Relaxed point defects in Rb2Zn3Sn2S8 (C2)

Each is one defect in a periodic cell, named by the atoms that it adds and removes. Nearby atoms may have rearranged, and its site needn't be the most stable one. Unless it was free, the lattice is the bulk crystal's, which may come from another functional.

One S vacancy (Rb8S31Sn8Zn12, charge +2), loosely relaxed in r2SCAN:
59
Lattice="10.8058 0 0.0091 5.3931 0 10.8135 2.6966 -12.4413 5.4067" pbc="T T T"
Zn 5.412 -0.093 0.065
S 9.288 -1.268 1.438
S 3.95 -1.23 1.409
Sn 5.396 -2.655 2.728
Sn 10.797 -2.655 2.732
S 4.008 -8.34 3.965
Rb 6.734 -6.145 4.041
S 12.228 -1.213 4.045
Rb 12.112 -6.174 4.051
S 4.012 -4.101 4.073
S 9.43 -4.115 4.081
S 6.837 -1.251 4.078
S 9.346 -8.275 4.183
Sn 4.915 -10.33 4.79
Sn 10.808 -9.739 5.424
Zn 8.116 -2.702 5.427
Zn 13.49 -2.661 5.409
Zn 10.8 -0.011 5.429
Zn 5.403 -0.073 5.464
Rb 3.987 -6.139 6.709
S 4.048 -11.265 6.772
S 9.509 -11.224 6.819
S 12.178 -8.304 6.773
Rb 9.514 -6.13 6.812
S 6.766 -4.14 6.765
S 12.166 -4.076 6.76
S 3.947 -1.239 6.807
S 9.346 -1.227 6.782
Zn 13.51 -9.725 8.069
Sn 5.389 -2.674 8.103
Sn 10.795 -2.63 8.118
Zn 8.532 -10.131 8.537
S 15.019 -8.331 9.226
S 6.754 -11.245 9.382
S 12.173 -11.147 9.402
S 9.49 -8.334 9.502
Rb 12.191 -6.191 9.473
Rb 6.777 -6.114 9.516
S 9.431 -4.072 9.489
S 14.834 -4.107 9.483
S 6.79 -1.236 9.478
S 12.238 -1.228 9.458
Sn 5.407 -9.758 10.748
Zn 8.099 -2.673 10.842
Zn 13.475 -2.704 10.821
Zn 16.05 -0.129 10.833
Sn 10.896 -9.753 10.897
S 6.675 -8.261 12.145
Rb 9.435 -6.161 12.147
S 14.887 -11.139 12.215
S 12.218 -8.255 12.211
Rb 14.849 -6.158 12.155
S 6.757 -4.086 12.17
S 12.14 -4.106 12.17
S 9.449 -11.146 12.279
Zn 7.94 -9.72 13.383
Zn 13.602 -9.649 13.475
S 12.299 -11.182 14.761
S 17.516 -11.161 14.793

One S vacancy (Rb8S31Sn8Zn12, charge -2), loosely relaxed in r2SCAN:
59
Lattice="10.8058 0 0.0091 5.3931 0 10.8135 2.6966 -12.4413 5.4067" pbc="T T T"
S 3.967 -1.255 1.346
S 9.398 -1.268 1.318
Sn 5.39 -2.669 2.685
Sn 10.811 -2.637 2.7
S 4.01 -8.316 3.99
S 4.018 -4.153 4.016
S 9.422 -4.099 4.024
Rb 12.161 -6.309 4.054
Rb 6.716 -6.214 4.061
S 6.791 -1.274 4.071
S 12.248 -1.292 4.075
S 9.434 -8.317 4.218
Zn 2.737 -12.369 5.383
Zn 2.688 -2.76 5.387
Zn 8.093 -2.7 5.401
Sn 10.813 -9.773 5.525
Sn 5.638 -9.488 5.588
Rb 9.484 -6.073 6.638
S 4.125 -11.165 6.734
Rb 4.019 -6.266 6.692
S 6.742 -4.146 6.744
S 9.418 -11.267 6.839
S 12.176 -4.167 6.769
S 3.922 -1.317 6.759
S 9.388 -1.286 6.759
S 12.2 -8.349 6.864
Zn 13.57 -9.877 8.106
Sn 5.368 -2.683 8.108
Sn 10.807 -2.682 8.111
Zn 8.21 -9.935 8.274
S 8.929 -8.004 8.942
S 14.983 -8.338 9.308
S 6.692 -11.268 9.383
S 12.201 -11.211 9.395
S 14.767 -4.139 9.446
S 12.213 -1.258 9.449
Rb 12.086 -6.398 9.51
Rb 6.628 -6.067 9.533
S 9.436 -4.127 9.467
S 6.81 -1.307 9.454
Zn 13.508 -12.395 10.813
Sn 5.412 -9.763 10.803
Sn 10.739 -9.575 10.833
Zn 8.102 -2.71 10.817
Zn 13.478 -2.698 10.814
Zn 8.092 -12.421 10.891
Rb 9.48 -6.394 12.073
S 6.739 -8.346 12.201
Rb 14.936 -6.196 12.179
S 6.79 -4.117 12.197
S 12.158 -4.122 12.154
S 9.414 -11.297 12.338
S 14.886 -11.164 12.252
S 12.458 -8.123 12.351
Zn 8.142 -9.801 13.55
Zn 13.507 -9.711 13.58
S 17.478 -11.176 14.838
S 12.092 -11.127 14.776
Zn 13.416 -12.391 16.135

One S vacancy (Rb8S31Sn8Zn12, charge +1, atomic moments summing to 0.7 μB), relaxed in r2SCAN:
59
Lattice="10.8058 0 0.0091 5.3931 0 10.8135 2.6966 -12.4413 5.4067" pbc="T T T"
Zn 5.429 -0.045 0.044
Zn 10.65 -0.073 0.129
S 9.263 -1.319 1.447
S 3.976 -1.224 1.4
Sn 5.402 -2.659 2.723
Sn 10.793 -2.663 2.751
S 4 -8.259 3.948
Rb 6.702 -6.226 4.051
Rb 12.141 -6.184 4.053
S 4.017 -4.093 4.073
S 9.427 -4.134 4.09
S 6.834 -1.256 4.088
S 12.227 -1.233 4.07
S 9.401 -8.227 4.164
Sn 10.817 -9.715 5.425
Zn 8.119 -2.709 5.429
Zn 13.492 -2.678 5.427
Zn 5.395 -0.062 5.464
Rb 3.997 -6.209 6.671
S 4.029 -11.238 6.812
S 9.557 -11.227 6.832
S 12.148 -8.275 6.806
Rb 9.513 -6.126 6.807
S 6.765 -4.151 6.759
S 12.168 -4.09 6.779
S 3.954 -1.252 6.816
S 9.351 -1.235 6.784
Zn 13.534 -9.737 8.022
Sn 5.384 -2.697 8.113
Sn 10.805 -2.623 8.13
Zn 8.549 -10.129 8.524
S 14.999 -8.309 9.234
S 6.766 -11.241 9.364
S 12.179 -11.135 9.408
S 9.485 -8.32 9.497
Rb 12.185 -6.203 9.476
Rb 6.779 -6.113 9.51
S 14.828 -4.151 9.473
S 9.432 -4.071 9.489
S 6.74 -1.265 9.52
S 12.266 -1.26 9.478
Sn 5.405 -9.749 10.72
Zn 13.499 -12.432 10.845
Zn 13.474 -2.753 10.822
Sn 10.903 -9.741 10.89
Zn 8.107 -2.665 10.852
S 6.649 -8.229 12.106
S 14.907 -11.127 12.203
S 12.248 -8.253 12.187
Rb 9.434 -6.181 12.158
Rb 14.848 -6.159 12.165
S 6.765 -4.084 12.184
S 12.134 -4.141 12.187
S 9.408 -11.086 12.253
Zn 7.942 -9.583 13.428
Zn 13.618 -9.649 13.501
S 12.406 -11.091 14.821
S 17.514 -11.132 14.798
Sn 10.098 -10.554 15.322

One Zn vacancy (Rb8S32Sn8Zn11, charge -2), loosely relaxed in r2SCAN:
59
Lattice="10.8058 0 0.0091 5.3931 0 10.8135 2.6966 -12.4413 5.4067" pbc="T T T"
S 3.981 -1.256 1.391
S 9.363 -1.275 1.385
Sn 10.767 -2.764 2.704
Sn 5.423 -2.584 2.672
S 4.056 -8.309 4.027
S 9.437 -8.321 4.03
S 4.086 -4.091 4.031
S 12.185 -1.272 4.003
Rb 6.728 -6.177 4.067
Rb 12.157 -6.239 4.113
S 6.868 -1.245 4.106
S 9.35 -4.114 4.152
Zn 2.705 -2.694 5.323
Sn 5.397 -9.777 5.407
Sn 10.798 -9.769 5.411
Zn 10.798 -0.051 5.415
Zn 5.394 -0.016 5.411
Zn 8.08 -2.692 5.495
Rb 4.063 -6.177 6.747
Rb 9.439 -6.241 6.708
S 12.243 -4.118 6.674
S 3.916 -1.245 6.71
S 4.03 -11.183 6.812
S 9.448 -11.168 6.822
S 6.734 -8.307 6.787
S 12.159 -8.318 6.791
S 6.704 -4.095 6.786
S 9.408 -1.273 6.821
Zn 8.09 -9.734 8.106
Zn 13.516 -9.74 8.118
Sn 10.829 -2.762 8.118
Sn 5.368 -2.582 8.139
S 9.593 -4.33 9.317
S 6.735 -11.181 9.378
S 12.153 -11.162 9.409
S 9.422 -8.311 9.443
S 14.873 -8.31 9.441
S 14.791 -4.103 9.444
S 6.807 -1.254 9.425
S 12.234 -1.275 9.439
Rb 12.21 -6.248 9.455
Rb 6.776 -6.011 9.525
Sn 5.415 -9.761 10.813
Sn 10.769 -9.762 10.813
Zn 13.495 -2.699 10.818
Zn 5.407 -0.096 10.777
Zn 10.776 -0.099 10.851
Rb 9.407 -6.01 12.105
S 14.838 -11.159 12.23
S 6.759 -8.31 12.185
S 12.114 -8.309 12.195
Rb 14.78 -6.246 12.181
S 12.2 -4.106 12.191
S 9.451 -11.179 12.252
S 6.591 -4.33 12.309
Zn 8.092 -9.733 13.522
Zn 13.471 -9.739 13.517
S 12.154 -11.184 14.815
S 17.54 -11.167 14.813

One Zn vacancy (Rb8S32Sn8Zn11, charge -1, atomic moments summing to 0.6 μB), relaxed in r2SCAN:
59
Lattice="10.8058 0 0.0091 5.3931 0 10.8135 2.6966 -12.4413 5.4067" pbc="T T T"
Zn 5.377 -0.055 0.036
S 3.971 -1.26 1.364
S 9.369 -1.253 1.377
Sn 10.771 -2.726 2.701
Sn 5.411 -2.581 2.674
S 4.053 -8.313 4.027
S 9.438 -8.327 4.035
S 4.066 -4.095 4.029
S 12.193 -1.265 4.015
Rb 12.149 -6.263 4.096
Rb 6.73 -6.212 4.063
S 9.36 -4.102 4.139
S 6.854 -1.238 4.094
Zn 2.709 -2.678 5.334
Sn 5.394 -9.781 5.406
Sn 10.798 -9.78 5.411
Zn 10.797 -0.028 5.414
Zn 8.081 -2.676 5.48
Rb 9.446 -6.263 6.728
S 12.235 -4.103 6.685
S 3.933 -1.238 6.722
S 4.041 -11.185 6.824
S 9.455 -11.176 6.835
S 6.735 -8.313 6.787
S 12.156 -8.326 6.788
Rb 4.059 -6.212 6.751
S 6.724 -4.094 6.785
S 9.402 -1.265 6.813
Zn 8.092 -9.737 8.105
Zn 13.513 -9.743 8.118
Sn 10.825 -2.727 8.124
Sn 5.378 -2.582 8.14
S 6.727 -11.187 9.365
S 12.146 -11.171 9.399
S 9.427 -8.321 9.447
S 14.872 -8.317 9.441
Rb 12.196 -6.272 9.449
S 9.572 -4.28 9.356
S 12.227 -1.255 9.448
Rb 6.774 -6.082 9.514
S 14.799 -4.097 9.462
S 6.819 -1.263 9.451
Zn 8.089 -12.428 10.814
Sn 5.409 -9.774 10.812
Sn 10.775 -9.774 10.817
Zn 13.495 -2.671 10.821
Zn 5.413 -0.055 10.775
Rb 9.41 -6.082 12.115
S 14.845 -11.171 12.239
S 6.756 -8.319 12.18
S 12.116 -8.314 12.195
Rb 14.793 -6.271 12.186
S 12.19 -4.097 12.176
S 9.454 -11.187 12.261
S 6.612 -4.278 12.273
Zn 8.091 -9.736 13.522
Zn 13.475 -9.742 13.517
S 12.142 -11.185 14.803
S 17.534 -11.176 14.8

One Sn vacancy (Rb8S32Sn7Zn12, charge -4), relaxed in r2SCAN:
59
Lattice="10.8058 0 0.0091 5.3931 0 10.8135 2.6966 -12.4413 5.4067" pbc="T T T"
S 9.348 -1.295 1.316
S 4.023 -1.25 1.338
Sn 5.396 -2.681 2.7
Sn 10.774 -2.632 2.699
S 3.78 -8.007 3.794
S 9.531 -8.324 3.978
S 9.392 -4.12 4.025
Rb 12.092 -6.158 4.081
S 4.053 -4.126 4.079
S 6.81 -1.26 4.053
S 12.221 -1.298 4.085
Rb 6.644 -6.723 4.169
Sn 10.803 -9.765 5.411
Zn 2.724 -2.72 5.411
Zn 8.068 -2.72 5.4
Zn 2.755 -12.249 5.507
Rb 4.149 -6.712 6.645
Rb 9.505 -6.158 6.741
S 6.741 -4.126 6.734
S 9.378 -1.298 6.735
S 9.474 -11.174 6.839
S 12.07 -8.32 6.845
S 12.207 -4.12 6.797
S 3.983 -1.261 6.761
S 4.053 -11.153 6.897
S 7.01 -8.008 7.022
Zn 13.478 -9.864 8.047
Zn 8.106 -9.617 8.04
Sn 5.399 -2.682 8.113
Sn 10.826 -2.631 8.123
S 6.795 -11.183 9.309
S 14.738 -8.338 9.443
S 14.821 -4.176 9.442
S 12.064 -11.206 9.462
Rb 12.149 -6.27 9.465
Rb 6.754 -6.176 9.525
S 9.427 -4.08 9.457
S 6.77 -1.25 9.477
S 12.249 -1.295 9.509
S 9.515 -8.333 9.558
Sn 5.389 -9.776 10.68
Zn 8.094 -12.364 10.815
Zn 13.496 -12.406 10.816
Zn 13.495 -2.771 10.818
Zn 8.093 -2.637 10.815
Sn 10.8 -9.778 10.947
S 6.671 -8.33 12.069
Rb 9.435 -6.177 12.105
S 14.929 -11.206 12.17
S 12.256 -8.339 12.192
Rb 14.842 -6.269 12.171
S 12.171 -4.179 12.196
S 6.76 -4.082 12.172
S 9.393 -11.181 12.32
Zn 13.515 -9.866 13.587
Zn 8.08 -9.616 13.588
S 12.134 -11.152 14.73
S 17.521 -11.177 14.798
Zn 13.43 -12.243 16.124

One Sn vacancy (Rb8S32Sn7Zn12, charge -3, atomic moments summing to 0.6 μB), relaxed in r2SCAN:
59
Lattice="10.8058 0 0.0091 5.3931 0 10.8135 2.6966 -12.4413 5.4067" pbc="T T T"
S 4.015 -1.252 1.345
S 9.359 -1.278 1.327
Sn 5.405 -2.679 2.702
Sn 10.774 -2.647 2.704
S 3.827 -8.083 3.854
S 9.508 -8.332 3.989
S 9.395 -4.113 4.045
Rb 12.106 -6.184 4.074
S 4.051 -4.119 4.074
S 6.819 -1.255 4.052
S 12.219 -1.27 4.063
Rb 6.656 -6.625 4.154
Sn 10.8 -9.771 5.412
Zn 2.723 -2.708 5.4
Zn 8.069 -2.707 5.414
Zn 2.736 -12.292 5.468
Rb 4.14 -6.621 6.662
Rb 9.492 -6.185 6.749
S 6.743 -4.12 6.741
S 9.47 -11.174 6.85
S 4.069 -11.142 6.831
S 12.092 -8.332 6.834
S 12.204 -4.115 6.778
S 3.975 -1.255 6.762
S 9.38 -1.271 6.76
S 6.964 -8.082 6.961
Zn 13.493 -9.851 8.047
Zn 8.09 -9.628 8.058
Sn 5.39 -2.679 8.111
Sn 10.827 -2.646 8.118
S 6.773 -11.181 9.336
S 12.09 -11.203 9.432
S 14.752 -8.341 9.437
S 14.814 -4.163 9.445
S 9.51 -8.33 9.537
Rb 12.151 -6.258 9.464
Rb 6.753 -6.2 9.491
S 9.429 -4.087 9.459
S 6.781 -1.254 9.47
S 12.239 -1.278 9.498
Sn 5.379 -9.772 10.714
Zn 8.093 -12.383 10.813
Zn 13.495 -12.411 10.817
Zn 13.495 -2.752 10.819
Zn 8.094 -2.65 10.816
Sn 10.81 -9.772 10.913
S 6.677 -8.328 12.088
Rb 9.436 -6.201 12.135
S 14.902 -11.202 12.202
S 12.242 -8.343 12.2
Rb 14.841 -6.258 12.173
S 12.179 -4.166 12.193
S 6.758 -4.091 12.169
S 9.415 -11.181 12.289
Zn 13.503 -9.852 13.591
Zn 8.096 -9.63 13.568
S 17.523 -11.174 14.786
S 12.116 -11.139 14.796
Zn 13.45 -12.289 16.157

One interstitial S atom (Rb8S33Sn8Zn12, charge -2), loosely relaxed in r2SCAN:
61
Lattice="10.8058 0 0.0091 5.3931 0 10.8135 2.6966 -12.4413 5.4067" pbc="T T T"
S 3.961 -1.292 1.345
S 9.362 -1.261 1.366
Sn 5.409 -2.664 2.692
Sn 10.791 -2.657 2.723
S 9.346 -8.323 3.965
S 9.449 -4.196 4.02
S 6.929 -1.361 4.021
Rb 6.75 -6.229 4.086
Rb 12.154 -6.176 4.069
S 4.003 -4.066 4.058
S 12.144 -1.206 4.1
S 4.12 -8.261 4.224
Sn 10.764 -9.757 5.265
Zn 8.072 -12.415 5.415
Zn 13.496 -12.414 5.435
Zn 8.087 -2.852 5.403
Zn 13.482 -2.616 5.414
Sn 5.375 -9.757 5.622
S 12.023 -8.253 6.647
S 9.521 -11.178 6.745
Rb 9.437 -6.213 6.734
Rb 3.997 -6.086 6.688
S 9.242 -1.355 6.737
S 4.067 -1.238 6.704
S 6.826 -8.277 6.831
S 6.742 -4.209 6.788
S 12.155 -4.052 6.762
S 3.95 -11.179 6.956
Zn 13.325 -9.645 7.992
Zn 8.201 -9.737 8.092
Sn 5.391 -2.683 8.109
Sn 10.75 -2.621 8.113
S 14.67 -8.067 9.069
S 6.943 -11.244 9.19
S 12.033 -11.13 9.348
S 9.49 -8.246 9.396
S 9.386 -4.122 9.441
Rb 6.704 -6.395 9.539
Rb 12.076 -6.13 9.466
S 14.833 -4.129 9.49
S 6.8 -1.254 9.461
S 12.203 -1.332 9.544
Zn 8.232 -12.405 10.672
S 14.7 -9.421 10.69
Sn 10.768 -9.705 10.815
Zn 8.069 -2.71 10.8
Zn 13.373 -12.345 10.862
Zn 13.503 -2.755 10.863
Sn 6.005 -10.431 11.556
Rb 14.904 -6.456 12.068
S 9.496 -11.147 12.245
Rb 9.466 -6.109 12.172
S 12.179 -4.168 12.207
S 6.739 -4.099 12.16
S 11.973 -8.227 12.272
S 7.014 -8.09 12.335
S 14.454 -11.466 12.638
Zn 13.291 -9.748 13.53
Zn 8.251 -9.57 13.582
S 17.642 -11.122 14.763
S 11.992 -11.168 14.94

One interstitial S atom (Rb8S33Sn8Zn12, charge -1, atomic moments summing to 0.7 μB), loosely relaxed in r2SCAN:
61
Lattice="10.8058 0 0.0091 5.3931 0 10.8135 2.6966 -12.4413 5.4067" pbc="T T T"
S 3.963 -1.273 1.369
S 9.364 -1.26 1.37
Sn 5.416 -2.668 2.694
Sn 10.792 -2.657 2.726
S 9.354 -8.318 3.959
S 9.447 -4.175 4.04
S 4.003 -4.074 4.046
S 6.925 -1.335 4.018
Rb 6.749 -6.221 4.092
Rb 12.14 -6.192 4.06
S 12.174 -1.214 4.088
S 4.109 -8.27 4.203
Sn 10.733 -9.768 5.284
Zn 5.536 -0.028 5.334
Zn 8.073 -12.431 5.415
Zn 13.493 -12.43 5.429
Zn 8.109 -2.797 5.416
Zn 13.477 -2.645 5.413
Sn 5.392 -9.766 5.572
S 12.006 -8.265 6.642
Rb 9.418 -6.214 6.743
Rb 4.004 -6.053 6.654
S 4.045 -1.256 6.72
S 9.488 -11.185 6.78
S 6.812 -8.31 6.842
S 6.748 -4.161 6.786
S 12.143 -4.072 6.758
S 9.296 -1.304 6.752
S 3.976 -11.183 6.921
Zn 13.328 -9.663 7.941
Zn 8.172 -9.748 8.126
Sn 5.398 -2.672 8.132
Sn 10.761 -2.634 8.122
S 14.656 -8.029 9
S 6.892 -11.25 9.314
S 12.075 -11.132 9.362
S 9.46 -8.273 9.428
Rb 6.698 -6.347 9.523
Rb 12.05 -6.137 9.462
S 9.383 -4.115 9.453
S 14.826 -4.124 9.478
S 12.208 -1.326 9.54
S 6.817 -1.246 9.465
S 14.661 -9.3 10.64
Sn 10.766 -9.735 10.82
Zn 8.076 -2.704 10.819
Zn 13.436 -12.355 10.858
Zn 13.502 -2.75 10.865
Sn 5.907 -10.302 11.45
Rb 14.87 -6.374 12.081
Rb 9.451 -6.142 12.175
S 12.172 -4.17 12.199
S 6.74 -4.107 12.164
S 9.496 -11.178 12.263
S 11.98 -8.263 12.277
S 6.984 -8.206 12.331
S 14.617 -11.442 12.605
Zn 13.349 -9.756 13.524
Zn 8.264 -9.648 13.624
S 17.603 -11.146 14.768
S 12.028 -11.179 14.896

One interstitial Rb atom (Rb9S32Sn8Zn12, charge +1), relaxed in r2SCAN:
61
Lattice="10.8058 0 0.0091 5.3931 0 10.8135 2.6966 -12.4413 5.4067" pbc="T T T"
S 3.952 -1.284 1.393
S 9.997 -1.212 1.546
Sn 5.083 -2.905 2.878
Sn 11.118 -2.658 3.1
S 6.628 -1.347 3.912
S 9.375 -8.371 4.04
S 9.453 -4.127 3.963
S 3.871 -8.293 4.066
Rb 12.013 -6.339 4.102
Rb 6.675 -6.438 4.169
S 3.635 -4.136 4.301
S 12.358 -1.114 4.36
Zn 8.023 -2.72 5.167
Zn 2.874 -12.169 5.376
Sn 10.729 -9.806 5.42
Sn 5.324 -9.633 5.435
Zn 13.415 -2.641 5.755
S 6.79 -4.18 6.556
S 9.112 -1.259 6.567
Rb 9.423 -6.241 6.733
S 9.338 -11.248 6.767
S 6.726 -8.267 6.823
S 12.056 -8.342 6.797
Rb 3.934 -6.237 6.799
S 3.996 -1.136 6.847
S 4.125 -11.074 6.917
S 12.032 -4.104 6.883
Sn 5.507 -2.665 7.835
Sn 10.534 -2.583 8.001
Zn 8.053 -9.752 8.09
Zn 13.423 -9.702 8.131
S 11.773 -0.829 8.938
S 6.659 -11.151 9.334
S 12.066 -11.198 9.336
S 9.398 -8.341 9.397
S 14.743 -8.246 9.425
Rb 6.724 -6.282 9.445
S 9.353 -4.153 9.42
S 14.995 -4.032 9.379
S 6.816 -1.367 9.481
Rb 12.063 -6.141 9.563
Zn 8.032 -12.4 10.717
Sn 10.74 -9.785 10.779
Sn 16.096 -9.732 10.754
Zn 8.298 -2.727 10.828
Zn 13.365 -12.355 10.878
Zn 16.193 -2.795 10.87
Rb 12.843 -2.147 11.331
S 9.358 -11.174 12.194
S 14.798 -11.116 12.224
S 6.613 -8.335 12.189
S 12.065 -8.337 12.162
Rb 9.217 -6.468 12.163
Rb 14.702 -6.215 12.167
S 6.808 -4.101 12.22
S 11.655 -4.601 12.553
Zn 7.991 -9.756 13.486
Zn 13.397 -9.737 13.499
S 11.89 -11.071 14.746
S 17.495 -11.24 14.827
Zn 13.262 -12.315 16.086

One interstitial Zn atom (Rb8S32Sn8Zn13, charge +2), relaxed in r2SCAN:
61
Lattice="10.8058 0 0.0091 5.3931 0 10.8135 2.6966 -12.4413 5.4067" pbc="T T T"
S 9.431 -1.3 1.313
S 3.941 -1.232 1.366
Sn 5.335 -2.711 2.642
Sn 10.871 -2.71 2.773
S 4.038 -8.334 4.04
S 9.437 -8.325 4.043
S 12.266 -1.231 4.049
Rb 6.742 -6.225 4.065
Rb 12.166 -6.224 4.064
S 4.031 -4.108 4.069
S 9.419 -4.113 4.059
S 6.776 -1.302 4.102
Sn 10.86 -9.73 5.345
Sn 5.414 -9.768 5.4
Zn 13.512 -2.694 5.439
Zn 8.162 -2.751 5.486
Zn 10.862 -0.078 5.484
S 12.167 -4.119 6.747
S 4.081 -11.196 6.841
S 9.395 -11.139 6.782
S 6.758 -8.316 6.777
S 12.155 -8.333 6.794
Rb 4.051 -6.212 6.756
Rb 9.448 -6.225 6.763
S 6.761 -4.118 6.755
S 3.959 -1.243 6.78
S 9.363 -1.248 6.794
Zn 10.799 -12.433 8.113
Zn 13.578 -9.697 8.055
Sn 5.397 -2.659 8.109
Sn 10.8 -2.69 8.114
Zn 8.016 -9.692 8.18
S 6.711 -11.198 9.379
S 12.202 -11.141 9.449
S 9.446 -8.331 9.434
S 6.832 -1.244 9.443
S 12.236 -1.247 9.434
S 14.841 -8.317 9.452
Rb 6.743 -6.212 9.465
Rb 12.152 -6.224 9.464
S 9.433 -4.119 9.483
S 14.838 -4.116 9.475
Zn 13.435 -2.75 10.742
Zn 10.74 -0.076 10.747
Sn 16.186 -9.767 10.829
Zn 8.088 -2.695 10.791
Zn 8.035 -12.374 10.863
Sn 10.739 -9.729 10.884
S 6.755 -8.334 12.18
S 12.162 -8.323 12.183
Rb 9.434 -6.226 12.164
Rb 14.858 -6.225 12.164
S 6.763 -4.109 12.152
S 12.181 -4.114 12.17
S 9.466 -11.216 12.272
S 14.865 -11.19 12.265
Zn 13.495 -9.753 13.52
Zn 8.094 -9.737 13.516
S 12.129 -11.191 14.777
S 17.526 -11.214 14.769
Zn 8.15 -12.37 16.169

One interstitial Sn atom (Rb8S32Sn9Zn12, charge +4), relaxed in r2SCAN:
61
Lattice="10.8058 0 0.0091 5.3931 0 10.8135 2.6966 -12.4413 5.4067" pbc="T T T"
S 9.462 -1.362 1.253
S 3.866 -1.214 1.359
Sn 5.216 -2.774 2.548
Sn 8.066 -0.006 2.696
Sn 10.916 -2.772 2.845
S 3.992 -8.353 4.03
S 9.386 -8.338 4.036
S 9.373 -4.122 4.041
S 12.268 -1.214 4.037
Rb 6.694 -6.234 4.059
Rb 12.142 -6.238 4.053
S 3.997 -4.109 4.067
S 6.669 -1.361 4.14
Sn 10.899 -9.688 5.247
Sn 5.386 -9.766 5.378
Zn 13.483 -2.701 5.447
Zn 10.894 -0.162 5.545
Zn 8.203 -2.814 5.554
S 9.312 -11.099 6.708
Rb 4.017 -6.214 6.748
S 6.715 -4.118 6.73
S 12.128 -4.127 6.722
S 4.082 -11.223 6.827
S 12.111 -8.352 6.791
S 6.735 -8.333 6.762
Rb 9.41 -6.24 6.758
S 3.915 -1.25 6.784
S 9.329 -1.249 6.811
Zn 13.63 -9.658 7.956
Sn 5.361 -2.668 8.099
Sn 10.761 -2.727 8.104
Zn 7.89 -9.649 8.257
S 6.64 -11.22 9.373
S 9.417 -8.349 9.415
S 14.79 -8.336 9.445
Rb 12.119 -6.241 9.448
S 6.806 -1.252 9.418
S 12.195 -1.25 9.395
S 12.214 -11.099 9.499
Rb 6.703 -6.211 9.451
S 9.398 -4.128 9.488
S 14.813 -4.12 9.477
Zn 13.317 -2.821 10.646
Zn 10.635 -0.158 10.665
Sn 16.138 -9.767 10.831
Zn 8.045 -2.702 10.764
Zn 7.927 -12.299 10.927
Sn 10.629 -9.686 10.958
Rb 14.833 -6.234 12.15
S 6.725 -4.109 12.134
S 6.728 -8.351 12.166
S 12.141 -8.338 12.17
Rb 9.385 -6.239 12.156
S 12.154 -4.125 12.169
S 9.445 -11.257 12.3
S 14.836 -11.199 12.268
Zn 13.459 -9.776 13.51
Zn 8.059 -9.743 13.502
S 17.478 -11.257 14.718
S 12.083 -11.199 14.755
Zn 8.187 -12.299 16.086

One interstitial Sn atom (Rb8S32Sn9Zn12, charge +2), loosely relaxed in r2SCAN:
61
Lattice="10.8058 0 0.0091 5.3931 0 10.8135 2.6966 -12.4413 5.4067" pbc="T T T"
S 9.792 -1.473 1.048
S 3.953 -1.229 1.372
Sn 7.826 -0.329 2.449
Sn 11.001 -2.768 2.737
Sn 5.263 -2.745 2.718
S 9.423 -8.263 3.898
S 4.015 -8.307 3.99
Rb 6.735 -6.207 4.029
Rb 12.141 -6.237 4.025
S 9.44 -4.08 4.005
S 12.309 -1.241 4.036
S 3.937 -4.184 4.076
S 6.505 -1.517 4.48
Sn 10.85 -9.649 5.22
Sn 5.407 -9.72 5.348
Zn 10.837 -0.104 5.411
Zn 13.501 -2.716 5.467
Zn 8.196 -2.832 5.558
S 9.203 -10.846 6.575
S 12.136 -8.328 6.744
Rb 4.008 -6.225 6.73
Rb 9.446 -6.249 6.727
S 12.139 -4.138 6.739
S 4.104 -11.186 6.773
S 6.684 -8.242 6.754
S 6.778 -4.224 6.793
S 9.39 -1.266 6.781
S 3.854 -1.28 6.903
Zn 13.541 -9.734 7.976
Sn 5.407 -2.716 8.089
Sn 10.826 -2.688 8.126
Zn 7.925 -9.603 8.186
S 6.941 -1.288 9.3
S 6.689 -11.186 9.368
S 12.123 -11.218 9.35
S 14.777 -8.357 9.406
S 9.43 -8.318 9.407
Rb 12.14 -6.23 9.447
S 14.827 -4.187 9.424
Rb 6.731 -6.228 9.466
S 9.471 -4.135 9.475
S 12.232 -1.239 9.479
Zn 13.491 -2.775 10.719
Zn 10.687 -0.026 10.704
Sn 10.704 -9.771 10.816
Sn 16.139 -9.763 10.801
Zn 8.125 -2.708 10.765
Zn 7.869 -12.351 10.982
S 12.134 -8.359 12.106
S 6.729 -8.324 12.126
Rb 9.474 -6.251 12.136
Rb 14.839 -6.194 12.103
S 6.871 -4.19 12.121
S 14.825 -11.21 12.212
S 12.19 -4.048 12.213
S 9.43 -11.212 12.253
Zn 13.464 -9.756 13.459
Zn 8.078 -9.709 13.464
S 12.065 -11.172 14.706
S 17.532 -11.201 14.727
Zn 8.305 -12.34 15.996
